Relaxed point defects in Hf3Al3C5 (P63/mmc)

Each is one defect in a periodic cell, named by the atoms that it adds and removes. Nearby atoms may have rearranged, and its site needn't be the most stable one. Unless it was free, the lattice is the bulk crystal's, which may come from another functional.

One C vacancy (Al42C69Hf42), relaxed in PBEsol:
153
Lattice="-8.2684 -2.8643 0 6.6147 -5.7285 0 0 0 27.2571" pbc="T T T"
Hf -3.309 -5.723 0.003
Hf -0.001 -5.717 0.005
Hf 3.298 -5.735 0.005
Hf -4.956 -2.866 0.003
Hf -1.658 -2.868 0.003
Hf 1.664 -2.869 0.005
Hf 0 0 0.033
C 1.653 -6.693 1.343
C -0.008 -3.814 1.343
C 3.316 -3.815 1.343
C -1.657 -6.691 1.37
C -6.62 -3.812 1.37
C -3.307 -3.819 1.355
C -1.645 -0.954 1.37
Hf 0.074 -7.603 2.552
Hf -4.975 -4.771 2.571
Hf -1.649 -4.787 2.571
Hf 1.654 -4.774 2.562
Hf 4.894 -4.727 2.552
Hf -0.007 -1.991 2.552
Hf -3.298 -1.899 2.571
C 0.008 -5.732 4.068
C 3.306 -5.72 4.068
C 1.646 -2.87 4.068
C -3.314 -5.753 4.152
C -1.629 -2.858 4.152
C -4.979 -2.846 4.152
Al -1.616 -6.678 4.802
Al 1.659 -6.642 4.812
Al -6.629 -3.854 4.802
Al -3.307 -3.819 4.774
Al 0.033 -3.844 4.812
Al 3.269 -3.835 4.812
Al -1.677 -0.925 4.802
Al -3.308 -5.73 6.68
Al -4.962 -2.863 6.68
Al -1.652 -2.864 6.68
C -1.653 -6.694 6.806
C 1.657 -6.684 6.821
C -6.625 -3.814 6.806
C -3.307 -3.819 6.8
C -0.002 -3.821 6.821
C 3.306 -3.816 6.821
C -1.644 -0.949 6.806
Al 0.002 -5.732 6.919
Al 3.309 -5.725 6.919
Al 1.65 -2.865 6.919
Al 0 0 7.067
Al 1.654 -6.722 8.835
Al -1.69 -6.638 8.843
Al -6.557 -3.811 8.843
Al -3.307 -3.819 8.809
Al -0.034 -3.8 8.835
Al 3.341 -3.799 8.835
Al -1.675 -1.009 8.843
C 0 0 9.44
C -0.002 -5.727 9.496
C 3.307 -5.731 9.496
C 1.656 -2.863 9.496
C -3.311 -5.711 9.578
C -4.945 -2.87 9.578
C -1.667 -2.876 9.578
Hf 1.654 -4.774 11.047
Hf 0.001 -7.636 11.064
Hf -4.95 -4.77 11.072
Hf -1.662 -4.766 11.072
Hf 4.959 -4.773 11.064
Hf -3.309 -1.921 11.072
Hf 0.001 -1.912 11.064
C -1.655 -6.687 12.281
C 1.649 -6.679 12.277
C -6.618 -3.816 12.281
C -3.307 -3.819 12.294
C 0.006 -3.817 12.277
C 3.306 -3.825 12.277
C -1.65 -0.954 12.281
Hf -3.305 -5.73 13.631
Hf 0.001 -5.726 13.628
Hf 3.305 -5.729 13.628
Hf -4.964 -2.865 13.631
Hf -1.653 -2.862 13.631
Hf 1.655 -2.866 13.628
Hf 0 0 13.628
C 0.002 -7.637 14.975
C -4.964 -4.777 14.97
C -1.649 -4.774 14.97
C 1.654 -4.774 14.98
C 4.96 -4.773 14.975
C -3.309 -1.905 14.97
C 0 -1.911 14.975
Hf -1.652 -6.682 16.199
Hf 1.654 -6.691 16.2
Hf -6.615 -3.821 16.199
Hf -3.307 -3.819 16.187
Hf -0.006 -3.815 16.2
Hf 3.314 -3.815 16.2
Hf -1.655 -0.954 16.199
C -3.306 -5.725 17.692
C -4.959 -2.867 17.692
C -1.657 -2.865 17.692
C 0 0 17.694
C -0.009 -5.736 17.758
C 3.318 -5.733 17.758
C 1.652 -2.853 17.758
Al 0.001 -7.672 18.436
Al -4.934 -4.758 18.435
Al -1.68 -4.758 18.435
Al 1.654 -4.774 18.412
Al 4.99 -4.756 18.436
Al -3.308 -1.94 18.435
Al -0.03 -1.893 18.436
Al -0.001 -5.729 20.35
Al 3.308 -5.729 20.35
Al 1.654 -2.863 20.35
C 1.654 -4.774 20.438
C 0 -7.638 20.45
Al -3.307 -5.729 20.541
C -4.961 -4.774 20.45
C -1.654 -4.774 20.45
C 4.961 -4.774 20.45
Al -4.961 -2.864 20.541
Al -1.654 -2.864 20.541
C -3.307 -1.91 20.45
C 0 -1.91 20.45
Al 0 0 20.538
Al -0.001 -7.605 22.472
Al -4.989 -4.79 22.471
Al -1.626 -4.79 22.471
Al 1.654 -4.774 22.45
Al 4.933 -4.792 22.472
Al -3.308 -1.877 22.471
Al 0.03 -1.925 22.472
C -3.308 -5.731 23.14
C -4.963 -2.862 23.14
C -1.651 -2.863 23.14
C 0 0 23.142
C 0.009 -5.721 23.207
C 3.296 -5.725 23.207
C 1.656 -2.876 23.207
Hf -1.657 -6.686 24.706
Hf 1.652 -6.674 24.703
Hf -6.615 -3.815 24.706
Hf -3.307 -3.819 24.683
Hf 0.009 -3.822 24.703
Hf 3.3 -3.825 24.703
Hf -1.65 -0.957 24.706
C -0.002 -7.643 25.918
C -4.96 -4.773 25.918
C -1.655 -4.774 25.918
C 1.654 -4.774 25.931
C 4.966 -4.774 25.918
C -3.307 -1.911 25.918
C -0.003 -1.905 25.918
